Relaxed structures from a DFT study of an adatom of S on free-standing monolayer 2H-MoTe2

They can include metastable forms and reference structures, such as a clean host or a free molecule. Learned potentials proposed many of the starting structures, and made any amorphous part.

A slab (Mo36STe72, charge +2), relaxed in r2SCAN+rVV10:
109
Lattice="21.2375 0 0 -10.6187 18.3922 0 0 0 20" pbc="T T F"
Te 3.538 2.041 7.222
Te 7.082 2.045 7.21
Te 10.616 2.041 7.209
Te 14.155 2.041 7.21
Te 0.013 2.067 7.167
Te 17.69 2.071 7.164
Te -1.769 5.103 7.224
Te 1.776 5.12 7.203
Te 5.313 5.11 7.21
Te 8.845 5.105 7.205
Te 12.384 5.112 7.208
Te 15.926 5.114 7.206
Te -3.54 8.179 7.21
Te 0.002 8.175 7.213
Te 3.535 8.173 7.212
Te 7.076 8.172 7.208
Te 10.62 8.169 7.209
Te 14.158 8.173 7.208
Te -5.305 11.237 7.211
Te -1.772 11.237 7.214
Te 1.767 11.241 7.213
Te 5.306 11.231 7.207
Te 8.846 11.236 7.208
Te 12.392 11.235 7.206
Te -7.082 14.307 7.223
Te -3.538 14.306 7.214
Te 0.001 14.301 7.213
Te 3.539 14.304 7.22
Te 7.059 14.287 7.169
Te 10.64 14.284 7.164
Te -8.822 17.369 7.168
Te -5.296 17.37 7.203
Te -1.772 17.365 7.212
Te 1.76 17.371 7.207
Te 5.285 17.362 7.169
Te 8.847 17.369 7.255
Mo 7.082 0.003 9.01
Mo 0.088 0.052 8.974
Mo 17.603 0.062 8.972
Mo 19.47 3.021 8.997
Mo 1.747 3.081 9.001
Mo 5.314 3.068 9.008
Mo 8.854 3.066 9.009
Mo 12.386 3.069 9.004
Mo 15.941 3.063 8.998
Mo 0.011 6.13 9.009
Mo 3.543 6.129 9.01
Mo 7.085 6.133 9.009
Mo 10.608 6.124 9.007
Mo 14.159 6.129 9.007
Mo 17.689 6.138 9.007
Mo -1.768 9.193 9.013
Mo 1.771 9.202 9.013
Mo 5.304 9.192 9.009
Mo 8.85 9.192 9.004
Mo 12.39 9.196 9.007
Mo 15.922 9.193 9.01
Mo 14.16 12.25 9.007
Mo -3.539 12.264 9.013
Mo -0.005 12.258 9.013
Mo 3.545 12.253 9.01
Mo 7.071 12.277 8.998
Mo 10.621 12.274 8.997
Mo 8.855 15.211 8.971
Mo -5.306 15.336 9.009
Mo -1.765 15.324 9.013
Mo 1.767 15.336 9.01
Mo 5.33 15.339 9.002
Mo 12.355 15.349 8.998
Mo -7.076 18.363 9.001
Mo -0.007 18.39 9.01
Mo 3.547 18.373 8.999
Te 8.84 17.363 10.582
Te 0.009 2.043 10.816
Te 3.532 2.038 10.786
Te 7.08 2.046 10.808
Te 10.621 2.043 10.807
Te 14.161 2.039 10.792
Te 17.692 2.046 10.817
Te -1.77 5.09 10.787
Te 1.773 5.111 10.812
Te 5.313 5.108 10.808
Te 8.846 5.106 10.812
Te 12.385 5.109 10.805
Te 15.927 5.104 10.804
Te -3.541 8.174 10.811
Te 0.002 8.171 10.81
Te 3.538 8.172 10.81
Te 7.08 8.175 10.807
Te 10.618 8.171 10.804
Te 14.155 8.171 10.809
Te -5.309 11.238 10.811
Te -1.773 11.236 10.813
Te 1.77 11.242 10.812
Te 5.316 11.237 10.806
Te 8.847 11.242 10.792
Te 12.383 11.241 10.803
Te -7.095 14.312 10.788
Te -3.541 14.307 10.81
Te 0.004 14.304 10.812
Te 3.549 14.309 10.796
Te 7.082 14.3 10.816
Te 10.619 14.298 10.817
Te -8.845 17.377 10.816
Te -5.305 17.372 10.812
Te -1.772 17.368 10.811
Te 1.77 17.376 10.807
Te 5.307 17.375 10.816
S 8.802 17.334 12.836

A slab (Mo36STe72, charge +1, net moment 1 μB), relaxed in r2SCAN+rVV10:
109
Lattice="21.2375 0 0 -10.6187 18.3922 0 0 0 20" pbc="T T F"
Te 3.539 2.042 7.21
Te 7.082 2.045 7.198
Te 10.618 2.043 7.201
Te 14.158 2.042 7.212
Te 0.01 2.068 7.161
Te 17.689 2.069 7.162
Te -1.77 5.105 7.217
Te 1.774 5.12 7.194
Te 5.313 5.111 7.199
Te 8.848 5.108 7.203
Te 12.386 5.112 7.202
Te 15.926 5.117 7.198
Te -3.539 8.178 7.204
Te 0.001 8.178 7.204
Te 3.538 8.176 7.207
Te 7.078 8.175 7.202
Te 10.62 8.173 7.202
Te 14.159 8.174 7.208
Te -5.305 11.239 7.204
Te -1.77 11.239 7.21
Te 1.768 11.242 7.206
Te 5.306 11.234 7.201
Te 8.848 11.24 7.211
Te 12.393 11.235 7.2
Te -7.081 14.307 7.217
Te -3.537 14.304 7.204
Te 0.002 14.304 7.206
Te 3.542 14.306 7.218
Te 7.061 14.288 7.168
Te 10.637 14.286 7.164
Te -8.823 17.367 7.163
Te -5.297 17.369 7.193
Te -1.769 17.367 7.206
Te 1.761 17.37 7.198
Te 5.285 17.365 7.168
Te 8.848 17.369 7.252
Mo 7.08 0.004 8.998
Mo 10.618 0.001 9
Mo 0.089 0.053 8.968
Mo 17.608 0.057 8.97
Mo 19.469 3.026 8.988
Mo 1.75 3.08 8.989
Mo 5.316 3.07 8.994
Mo 8.851 3.063 8.998
Mo 12.383 3.071 8.998
Mo 15.946 3.074 8.992
Mo 0.012 6.134 8.998
Mo 3.543 6.127 8.998
Mo 7.08 6.134 8.999
Mo 10.616 6.131 9
Mo 14.158 6.127 9.001
Mo 17.687 6.137 8.999
Mo -5.308 9.198 9.003
Mo -1.768 9.192 9.004
Mo 1.769 9.201 9.003
Mo 5.309 9.196 9.002
Mo 8.85 9.189 8.999
Mo 12.387 9.198 9.001
Mo 14.159 12.25 9.001
Mo -3.541 12.265 9.004
Mo 0.001 12.263 9.005
Mo 3.544 12.252 9.003
Mo 7.065 12.276 8.995
Mo 10.631 12.275 8.994
Mo 8.852 15.218 8.971
Mo -5.302 15.337 8.999
Mo -1.767 15.322 9.003
Mo 1.765 15.338 9.003
Mo 5.335 15.343 8.996
Mo 12.359 15.347 8.991
Mo -7.076 18.366 8.989
Mo 3.541 18.369 8.994
Te 8.848 17.368 10.581
Te 0.01 2.047 10.804
Te 3.534 2.04 10.772
Te 7.078 2.046 10.795
Te 10.619 2.045 10.797
Te 14.163 2.041 10.779
Te 17.692 2.049 10.808
Te -1.769 5.092 10.775
Te 1.773 5.11 10.798
Te 5.312 5.107 10.796
Te 8.847 5.107 10.795
Te 12.386 5.109 10.798
Te 15.928 5.109 10.799
Te -3.539 8.174 10.801
Te 0.002 8.172 10.8
Te 3.539 8.172 10.796
Te 7.079 8.174 10.798
Te 10.619 8.173 10.799
Te 14.158 8.173 10.796
Te -5.309 11.241 10.802
Te -1.771 11.238 10.799
Te 1.77 11.241 10.803
Te 5.312 11.237 10.801
Te 8.849 11.244 10.783
Te 12.387 11.24 10.799
Te -7.091 14.313 10.778
Te -3.541 14.307 10.8
Te 0.002 14.306 10.802
Te 3.55 14.312 10.785
Te 7.081 14.3 10.81
Te 10.621 14.3 10.81
Te -8.842 17.378 10.804
Te -5.305 17.374 10.798
Te -1.771 17.371 10.795
Te 1.767 17.375 10.802
Te 5.305 17.377 10.809
S 8.839 17.346 12.839

A slab (Mo36STe72), relaxed in r2SCAN+rVV10:
109
Lattice="21.2375 0 0 -10.6187 18.3922 0 0 0 20" pbc="T T F"
Te 3.539 2.044 7.204
Te 7.081 2.044 7.189
Te 10.619 2.044 7.19
Te 14.161 2.042 7.206
Te 0.009 2.068 7.159
Te 17.692 2.066 7.16
Te -1.77 5.106 7.21
Te 1.773 5.119 7.187
Te 5.31 5.111 7.189
Te 8.849 5.109 7.199
Te 12.388 5.109 7.191
Te 15.926 5.116 7.188
Te -3.539 8.175 7.194
Te -0.001 8.177 7.194
Te 3.538 8.176 7.201
Te 7.078 8.174 7.19
Te 10.619 8.173 7.19
Te 14.16 8.174 7.201
Te -5.307 11.239 7.193
Te -1.77 11.24 7.203
Te 1.768 11.24 7.193
Te 5.303 11.234 7.187
Te 8.849 11.242 7.204
Te 12.395 11.232 7.186
Te -7.081 14.306 7.208
Te -3.537 14.304 7.193
Te 0 14.304 7.193
Te 3.543 14.308 7.21
Te 7.064 14.287 7.159
Te 10.636 14.286 7.158
Te -8.823 17.366 7.158
Te -5.298 17.369 7.186
Te -1.768 17.369 7.201
Te 1.763 17.369 7.188
Te 5.288 17.366 7.16
Te 8.852 17.37 7.246
Mo 7.076 0.004 8.988
Mo 10.626 0.004 8.989
Mo 17.614 0.05 8.965
Mo 0.091 0.052 8.963
Mo 19.469 3.032 8.982
Mo 1.751 3.08 8.982
Mo 5.319 3.071 8.986
Mo 8.85 3.06 8.988
Mo 12.381 3.07 8.987
Mo 15.95 3.078 8.984
Mo 0.013 6.136 8.99
Mo 3.541 6.126 8.988
Mo 7.074 6.134 8.987
Mo 10.624 6.134 8.988
Mo 14.158 6.124 8.989
Mo 17.685 6.135 8.99
Mo -5.303 9.2 8.991
Mo -1.77 9.19 8.992
Mo 1.763 9.201 8.991
Mo 5.315 9.199 8.988
Mo 8.849 9.186 8.986
Mo 12.383 9.198 8.988
Mo 3.542 12.249 8.989
Mo 14.156 12.248 8.988
Mo -3.546 12.265 8.992
Mo 0.006 12.265 8.992
Mo 7.057 12.273 8.982
Mo 10.641 12.271 8.982
Mo 8.85 15.225 8.963
Mo -5.298 15.336 8.988
Mo -1.769 15.32 8.991
Mo 1.76 15.336 8.99
Mo 5.34 15.344 8.982
Mo 12.361 15.344 8.98
Mo -7.075 18.368 8.981
Mo 3.541 18.368 8.984
Te 8.853 17.369 10.578
Te 0.009 2.049 10.795
Te 3.537 2.042 10.763
Te 7.079 2.045 10.785
Te 10.619 2.045 10.786
Te 14.164 2.041 10.765
Te 17.693 2.047 10.797
Te -1.769 5.097 10.766
Te 1.773 5.112 10.788
Te 5.31 5.109 10.785
Te 8.849 5.109 10.777
Te 12.388 5.108 10.786
Te 15.926 5.11 10.789
Te -3.54 8.173 10.79
Te 0 8.174 10.789
Te 3.54 8.175 10.779
Te 7.08 8.175 10.785
Te 10.618 8.174 10.785
Te 14.158 8.173 10.779
Te -5.31 11.241 10.789
Te -1.77 11.24 10.781
Te 1.771 11.241 10.789
Te 5.309 11.237 10.788
Te 8.849 11.245 10.763
Te 12.389 11.236 10.787
Te -7.089 14.311 10.765
Te -3.54 14.306 10.788
Te 0.002 14.306 10.789
Te 3.552 14.312 10.766
Te 7.081 14.297 10.795
Te 10.621 14.296 10.795
Te -8.838 17.375 10.794
Te -5.305 17.372 10.787
Te -1.768 17.372 10.778
Te 1.769 17.372 10.789
Te 5.305 17.374 10.796
S 8.854 17.369 12.842

A slab (Mo36STe72), relaxed in r2SCAN+rVV10:
109
Lattice="21.2375 0 0 -10.6187 18.3922 0 0 0 20" pbc="T T F"
Te 3.539 2.042 7.205
Te 7.081 2.043 7.19
Te 10.618 2.043 7.189
Te 14.16 2.043 7.203
Te 0.009 2.065 7.158
Te 17.69 2.066 7.157
Te -1.769 5.105 7.207
Te 1.774 5.117 7.186
Te 5.311 5.109 7.19
Te 8.85 5.109 7.198
Te 12.389 5.11 7.189
Te 15.926 5.118 7.186
Te -3.538 8.176 7.193
Te 0 8.176 7.193
Te 3.539 8.174 7.201
Te 7.079 8.172 7.19
Te 10.62 8.173 7.191
Te 14.161 8.176 7.201
Te -5.307 11.24 7.195
Te -1.77 11.24 7.203
Te 1.768 11.239 7.193
Te 5.304 11.232 7.187
Te 8.849 11.24 7.205
Te 12.395 11.233 7.187
Te -7.082 14.307 7.21
Te -3.539 14.303 7.194
Te -0.001 14.303 7.193
Te 3.542 14.306 7.208
Te 7.064 14.285 7.158
Te 10.636 14.286 7.16
Te -8.825 17.364 7.159
Te -5.3 17.368 7.188
Te -1.77 17.368 7.201
Te 1.761 17.368 7.185
Te 5.285 17.366 7.158
Te 8.85 17.369 7.245
Mo 0.087 0.049 8.963
Mo 7.075 0.004 8.989
Mo 10.624 0.003 8.988
Mo 17.61 0.051 8.963
Mo 19.468 3.031 8.979
Mo 1.75 3.078 8.982
Mo 5.319 3.069 8.986
Mo 8.849 3.059 8.987
Mo 12.381 3.071 8.985
Mo 15.949 3.079 8.981
Mo 0.014 6.135 8.988
Mo 3.541 6.124 8.989
Mo 7.075 6.133 8.988
Mo 10.625 6.133 8.987
Mo 14.158 6.125 8.988
Mo 17.687 6.136 8.988
Mo -5.302 9.199 8.991
Mo -1.769 9.189 8.992
Mo 1.764 9.199 8.991
Mo 5.316 9.197 8.989
Mo 8.849 9.185 8.987
Mo 12.384 9.198 8.989
Mo 3.542 12.247 8.989
Mo 14.156 12.248 8.991
Mo -3.544 12.265 8.993
Mo 0.006 12.264 8.992
Mo 7.058 12.272 8.982
Mo 10.641 12.27 8.983
Mo 8.848 15.225 8.963
Mo -5.299 15.335 8.991
Mo -1.77 15.319 8.991
Mo 1.76 15.335 8.988
Mo 5.338 15.343 8.98
Mo 12.359 15.343 8.983
Mo -7.078 18.367 8.983
Mo 3.537 18.368 8.981
Te 8.848 17.37 10.579
Te 0.007 2.048 10.794
Te 3.536 2.041 10.764
Te 7.08 2.044 10.786
Te 10.62 2.044 10.784
Te 14.163 2.041 10.762
Te 17.691 2.048 10.794
Te -1.769 5.095 10.764
Te 1.772 5.11 10.788
Te 5.311 5.107 10.786
Te 8.85 5.108 10.777
Te 12.389 5.108 10.785
Te 15.927 5.111 10.786
Te -3.538 8.172 10.789
Te 0.001 8.172 10.788
Te 3.541 8.173 10.779
Te 7.081 8.173 10.786
Te 10.618 8.173 10.785
Te 14.159 8.173 10.779
Te -5.31 11.24 10.79
Te -1.769 11.239 10.782
Te 1.771 11.24 10.789
Te 5.309 11.236 10.788
Te 8.849 11.243 10.764
Te 12.389 11.236 10.79
Te -7.09 14.312 10.768
Te -3.54 14.305 10.79
Te 0.002 14.305 10.788
Te 3.551 14.311 10.765
Te 7.078 14.297 10.794
Te 10.618 14.296 10.796
Te -8.842 17.374 10.796
Te -5.306 17.372 10.789
Te -1.769 17.371 10.779
Te 1.767 17.371 10.787
Te 5.301 17.374 10.793
S 8.85 17.367 12.843

A slab (Mo36STe72), relaxed in HSE06:
109
Lattice="21.0747 0 0 -10.5374 18.2512 0 0 0 20" pbc="T T F"
Te 0.009 2.047 7.163
Te 3.511 2.026 7.208
Te 7.027 2.028 7.188
Te 10.538 2.028 7.187
Te 14.054 2.026 7.207
Te 17.556 2.047 7.162
Te -1.755 5.064 7.211
Te 1.76 5.078 7.185
Te 5.271 5.07 7.188
Te 8.783 5.07 7.198
Te 12.295 5.071 7.187
Te 15.805 5.078 7.185
Te -3.51 8.113 7.191
Te 0.001 8.113 7.191
Te 3.513 8.112 7.201
Te 7.026 8.111 7.188
Te 10.539 8.111 7.188
Te 14.053 8.113 7.201
Te 5.264 11.148 7.185
Te 12.301 11.148 7.186
Te -5.266 11.154 7.192
Te -1.755 11.154 7.203
Te 1.756 11.154 7.191
Te 8.783 11.157 7.208
Te -7.029 14.199 7.213
Te -3.511 14.194 7.192
Te 0.001 14.194 7.191
Te 3.519 14.198 7.212
Te 7.013 14.179 7.163
Te 10.552 14.179 7.163
Te -8.759 17.234 7.164
Te -5.259 17.235 7.186
Te -1.755 17.235 7.201
Te 1.749 17.235 7.185
Te 5.248 17.234 7.163
Te 8.782 17.237 7.254
Mo 0.086 0.049 8.966
Mo 7.02 0.005 8.98
Mo 10.545 0.005 8.98
Mo 17.477 0.05 8.965
Mo 5.28 3.048 8.978
Mo 8.782 3.034 8.978
Mo 12.285 3.048 8.977
Mo 19.32 3.005 8.977
Mo 1.735 3.058 8.977
Mo 15.829 3.058 8.976
Mo 0.016 6.089 8.981
Mo 3.515 6.076 8.98
Mo 7.02 6.088 8.978
Mo 10.546 6.088 8.978
Mo 14.05 6.076 8.979
Mo 17.55 6.089 8.981
Mo -5.259 9.13 8.982
Mo -1.755 9.117 8.983
Mo 1.75 9.13 8.982
Mo 5.277 9.129 8.98
Mo 8.783 9.114 8.978
Mo 12.288 9.129 8.98
Mo -3.518 12.172 8.984
Mo 0.009 12.172 8.983
Mo 3.516 12.152 8.981
Mo 7.001 12.179 8.977
Mo 10.564 12.179 8.977
Mo 14.049 12.152 8.982
Mo 8.783 15.11 8.966
Mo -5.256 15.219 8.982
Mo -1.755 15.2 8.983
Mo 1.745 15.219 8.981
Mo 5.302 15.228 8.977
Mo 12.262 15.228 8.978
Mo -7.021 18.224 8.977
Mo 3.511 18.224 8.976
Te 8.781 17.237 10.579
Te 3.51 2.026 10.748
Te 14.054 2.026 10.747
Te -1.755 5.058 10.749
Te 8.783 11.157 10.748
Te 3.524 14.201 10.75
Te 0.01 2.036 10.785
Te 7.026 2.029 10.77
Te 10.539 2.029 10.77
Te 17.554 2.036 10.785
Te 1.76 5.074 10.774
Te 5.271 5.069 10.77
Te 8.783 5.07 10.759
Te 12.294 5.069 10.77
Te 15.805 5.073 10.774
Te -3.511 8.111 10.774
Te 0.001 8.111 10.774
Te 3.515 8.111 10.761
Te 7.028 8.111 10.77
Te 10.538 8.111 10.77
Te 14.051 8.111 10.761
Te 5.268 11.149 10.775
Te 12.297 11.149 10.775
Te -5.268 11.154 10.774
Te -1.755 11.153 10.764
Te 1.758 11.154 10.774
Te -7.034 14.201 10.751
Te -3.512 14.195 10.774
Te 0.002 14.195 10.774
Te 7.024 14.184 10.786
Te 10.54 14.184 10.787
Te -8.769 17.241 10.786
Te -5.263 17.238 10.775
Te -1.755 17.238 10.761
Te 1.753 17.238 10.775
Te 5.259 17.242 10.786
S 8.781 17.237 12.838

A slab (Mo36STe72, charge -1, net moment 1 μB), relaxed in r2SCAN+rVV10:
109
Lattice="21.2375 0 0 -10.6187 18.3922 0 0 0 20" pbc="T T F"
Te 7.078 2.043 7.23
Te 10.622 2.042 7.229
Te 0.017 2.108 7.169
Te 17.706 2.057 7.196
Te 1.773 5.139 7.22
Te 5.308 5.113 7.23
Te 8.851 5.109 7.239
Te 12.392 5.108 7.229
Te 15.93 5.114 7.224
Te -3.539 8.177 7.228
Te -0.006 8.182 7.229
Te 3.529 8.179 7.236
Te 7.075 8.174 7.229
Te 10.618 8.177 7.23
Te 14.16 8.173 7.24
Te -5.306 11.237 7.235
Te -1.771 11.239 7.24
Te 1.758 11.239 7.228
Te 5.283 11.22 7.22
Te 8.834 11.247 7.25
Te 12.391 11.239 7.231
Te -7.059 14.295 7.228
Te -3.534 14.302 7.233
Te -0.004 14.301 7.228
Te 7.023 14.255 7.161
Te 10.639 14.298 7.226
Te -8.822 17.362 7.218
Te -5.304 17.368 7.235
Te -1.768 17.369 7.241
Te 1.765 17.365 7.223
Te 5.299 17.355 7.196
Te 14.173 2.035 7.251
Te 3.529 2.055 7.251
Te -1.77 5.109 7.257
Te 3.535 14.303 7.255
Te 8.895 17.343 7.339
Mo 7.08 0.005 9.027
Mo 10.63 0.002 9.026
Mo 17.609 0.05 9
Mo 0.136 0.16 9.014
Mo 19.482 3.028 9.021
Mo 1.737 3.117 9.022
Mo 5.319 3.076 9.025
Mo 8.851 3.057 9.025
Mo 12.385 3.068 9.023
Mo 15.967 3.079 9.02
Mo 3.538 6.137 9.026
Mo 7.074 6.135 9.025
Mo 10.628 6.134 9.025
Mo 14.162 6.12 9.026
Mo 17.68 6.143 9.027
Mo 0.017 6.15 9.027
Mo -5.299 9.195 9.029
Mo -1.773 9.191 9.029
Mo 1.754 9.204 9.028
Mo 5.303 9.192 9.025
Mo 8.843 9.186 9.023
Mo 12.385 9.197 9.026
Mo 3.528 12.235 9.026
Mo -7.071 12.257 9.028
Mo -3.539 12.262 9.03
Mo 0.002 12.264 9.029
Mo 7.017 12.266 9.02
Mo 10.631 12.262 9.023
Mo 8.757 15.13 9.012
Mo -8.807 15.317 9.025
Mo -5.297 15.317 9.029
Mo -1.765 15.317 9.029
Mo 1.748 15.335 9.026
Mo 5.344 15.33 9.02
Mo -7.073 18.383 9.025
Mo 3.545 18.35 9.019
Te 8.895 17.341 10.561
Te 7.078 2.045 10.822
Te 10.624 2.043 10.821
Te 14.175 2.033 10.792
Te 17.706 2.035 10.834
Te 3.527 2.056 10.797
Te -1.77 5.101 10.795
Te 1.774 5.134 10.832
Te 5.309 5.113 10.82
Te 8.851 5.109 10.811
Te 12.391 5.105 10.821
Te 15.93 5.107 10.826
Te -3.54 8.174 10.829
Te -0.005 8.18 10.829
Te 3.532 8.178 10.817
Te 7.076 8.175 10.82
Te 10.616 8.178 10.82
Te 14.158 8.172 10.814
Te -5.307 11.237 10.823
Te -1.771 11.239 10.819
Te 1.761 11.239 10.829
Te 5.288 11.223 10.829
Te 8.832 11.249 10.795
Te 12.387 11.241 10.821
Te -7.064 14.297 10.827
Te -3.534 14.303 10.826
Te -0.001 14.303 10.828
Te 3.542 14.307 10.795
Te 10.628 14.302 10.818
Te -8.832 17.367 10.829
Te -5.308 17.37 10.82
Te -1.766 17.371 10.814
Te 1.772 17.368 10.826
Te 5.319 17.365 10.832
Te 0.018 2.096 10.871
Te 7.034 14.26 10.875
S 8.833 17.378 12.839

A slab (Mo36STe72, charge -2), relaxed in r2SCAN+rVV10:
109
Lattice="21.2375 0 0 -10.6187 18.3922 0 0 0 20" pbc="T T F"
Te 6.99 14.243 7.148
Te 17.71 2.04 7.224
Te 0.018 2.085 7.198
Te 1.768 5.133 7.246
Te 5.27 11.217 7.249
Te -7.041 14.296 7.24
Te 5.306 17.345 7.228
Te -8.793 17.373 7.229
Te 7.082 2.045 7.255
Te 10.626 2.043 7.261
Te 14.177 2.028 7.28
Te 3.53 2.059 7.287
Te -1.769 5.092 7.291
Te 5.307 5.116 7.264
Te 8.853 5.115 7.272
Te 12.392 5.11 7.256
Te 15.93 5.107 7.252
Te -3.541 8.168 7.255
Te -0.011 8.175 7.258
Te 3.522 8.175 7.263
Te 7.074 8.186 7.26
Te 10.616 8.193 7.26
Te 14.156 8.175 7.269
Te -5.309 11.237 7.273
Te -1.772 11.231 7.268
Te 1.75 11.231 7.253
Te 8.824 11.278 7.293
Te 12.386 11.255 7.257
Te -3.527 14.297 7.262
Te -0.004 14.294 7.255
Te 3.53 14.296 7.291
Te 10.65 14.352 7.304
Te -5.295 17.365 7.273
Te -1.763 17.367 7.274
Te 1.769 17.36 7.251
Te 8.912 17.302 7.399
Mo 17.614 0.042 9.03
Mo 0.183 0.146 9.049
Mo 19.486 3.004 9.05
Mo 15.97 3.07 9.047
Mo 8.663 15.067 9.049
Mo 3.549 18.343 9.047
Mo 7.088 0.015 9.056
Mo 10.638 0 9.054
Mo 1.721 3.117 9.05
Mo 5.329 3.075 9.053
Mo 8.85 3.057 9.053
Mo 12.392 3.07 9.05
Mo 0.017 6.143 9.054
Mo 3.528 6.138 9.053
Mo 7.074 6.144 9.052
Mo 10.633 6.145 9.052
Mo 14.161 6.118 9.053
Mo 17.679 6.136 9.054
Mo -5.298 9.185 9.056
Mo -1.78 9.182 9.057
Mo 1.749 9.2 9.056
Mo 5.288 9.189 9.054
Mo 8.842 9.201 9.052
Mo 12.385 9.207 9.054
Mo 3.514 12.222 9.055
Mo -7.078 12.274 9.057
Mo -3.532 12.258 9.058
Mo 0 12.258 9.057
Mo 6.975 12.3 9.051
Mo 10.647 12.279 9.053
Mo -5.292 15.3 9.058
Mo -1.758 15.31 9.057
Mo 1.74 15.33 9.055
Mo 5.354 15.311 9.051
Mo -8.722 15.369 9.057
Mo -7.069 18.384 9.055
Te 8.916 17.301 10.563
Te 10.629 2.045 10.844
Te 14.18 2.027 10.818
Te 3.528 2.062 10.819
Te -1.77 5.086 10.817
Te 5.308 5.116 10.842
Te 8.853 5.116 10.833
Te 12.392 5.108 10.848
Te 3.523 8.174 10.846
Te 7.075 8.186 10.845
Te 10.615 8.192 10.845
Te 14.155 8.173 10.839
Te -5.31 11.235 10.841
Te -1.771 11.23 10.847
Te 8.823 11.278 10.812
Te 3.535 14.299 10.818
Te 10.642 14.348 10.807
Te -5.297 17.367 10.841
Te -1.761 17.37 10.838
Te 7.082 2.048 10.854
Te 17.71 2.02 10.863
Te 0.02 2.08 10.902
Te 1.769 5.129 10.86
Te 15.93 5.1 10.851
Te -3.542 8.165 10.857
Te -0.01 8.173 10.854
Te 1.752 11.231 10.859
Te 5.273 11.218 10.859
Te 12.384 11.254 10.854
Te -7.043 14.296 10.876
Te -3.526 14.298 10.854
Te -0.001 14.296 10.858
Te -8.801 17.378 10.883
Te 1.776 17.363 10.854
Te 5.324 17.355 10.86
Te 6.997 14.247 10.955
S 8.85 17.386 12.852

A slab (Mo36STe72), relaxed in HSE06:
109
Lattice="21.0747 0 0 -10.5374 18.2512 0 0 0 20" pbc="T T F"
Te 0.009 2.048 7.164
Te 3.51 2.026 7.21
Te 7.027 2.028 7.189
Te 10.538 2.028 7.189
Te 14.054 2.026 7.211
Te 17.555 2.048 7.164
Te -1.755 5.064 7.215
Te 1.759 5.079 7.186
Te 5.27 5.071 7.189
Te 8.782 5.07 7.2
Te 12.294 5.071 7.189
Te 15.805 5.079 7.187
Te -3.51 8.114 7.193
Te 0 8.113 7.193
Te 3.512 8.113 7.204
Te 7.025 8.111 7.189
Te 10.539 8.111 7.189
Te 14.053 8.113 7.204
Te 5.263 11.148 7.187
Te 12.301 11.148 7.187
Te -5.266 11.154 7.194
Te -1.755 11.154 7.207
Te 1.756 11.154 7.193
Te 8.782 11.157 7.21
Te -7.029 14.199 7.215
Te -3.511 14.194 7.193
Te 0 14.194 7.193
Te 3.519 14.199 7.216
Te 7.013 14.179 7.163
Te 10.551 14.179 7.164
Te -8.759 17.235 7.164
Te -5.259 17.235 7.187
Te -1.755 17.235 7.204
Te 1.749 17.235 7.187
Te 5.248 17.235 7.164
Te 8.782 17.238 7.257
Mo 7.019 0.005 8.982
Mo 10.545 0.005 8.982
Mo 0.088 0.051 8.967
Mo 17.475 0.051 8.967
Mo 5.28 3.049 8.979
Mo 8.782 3.034 8.98
Mo 12.283 3.049 8.98
Mo 19.319 3.003 8.979
Mo 1.734 3.059 8.978
Mo 15.831 3.059 8.978
Mo 0.017 6.09 8.984
Mo 3.514 6.075 8.982
Mo 7.019 6.088 8.98
Mo 10.546 6.088 8.98
Mo 14.05 6.075 8.982
Mo 17.548 6.091 8.984
Mo -5.259 9.131 8.985
Mo -1.755 9.117 8.986
Mo 1.748 9.131 8.985
Mo 5.278 9.129 8.982
Mo 8.782 9.113 8.979
Mo 12.287 9.13 8.982
Mo -3.519 12.172 8.986
Mo 0.009 12.172 8.986
Mo 3.516 12.151 8.984
Mo 7 12.18 8.978
Mo 10.564 12.179 8.978
Mo 14.048 12.152 8.984
Mo 8.782 15.109 8.966
Mo -5.255 15.22 8.983
Mo -1.755 15.199 8.985
Mo 1.744 15.22 8.984
Mo 5.303 15.229 8.979
Mo 12.261 15.229 8.979
Mo -7.021 18.223 8.978
Mo 3.51 18.222 8.978
Te 8.781 17.238 10.577
Te 3.51 2.026 10.748
Te 14.054 2.026 10.748
Te 8.782 11.158 10.748
Te 0.01 2.036 10.788
Te 7.026 2.03 10.772
Te 10.538 2.03 10.772
Te 17.554 2.036 10.788
Te -1.755 5.058 10.75
Te 1.76 5.074 10.777
Te 5.271 5.069 10.772
Te 8.782 5.07 10.76
Te 12.293 5.07 10.772
Te 15.804 5.074 10.777
Te -3.511 8.111 10.777
Te 0.001 8.111 10.777
Te 3.514 8.111 10.762
Te 7.027 8.111 10.772
Te 10.537 8.111 10.772
Te 14.05 8.111 10.762
Te 5.268 11.149 10.777
Te 12.296 11.149 10.777
Te -5.268 11.155 10.777
Te -1.755 11.154 10.766
Te 1.758 11.154 10.777
Te -7.035 14.202 10.751
Te -3.512 14.196 10.777
Te 0.002 14.196 10.777
Te 3.524 14.202 10.75
Te 7.024 14.184 10.788
Te 10.54 14.184 10.787
Te -8.769 17.242 10.787
Te -5.263 17.238 10.777
Te -1.755 17.238 10.762
Te 1.752 17.238 10.777
Te 5.258 17.242 10.788
S 8.782 17.237 12.837
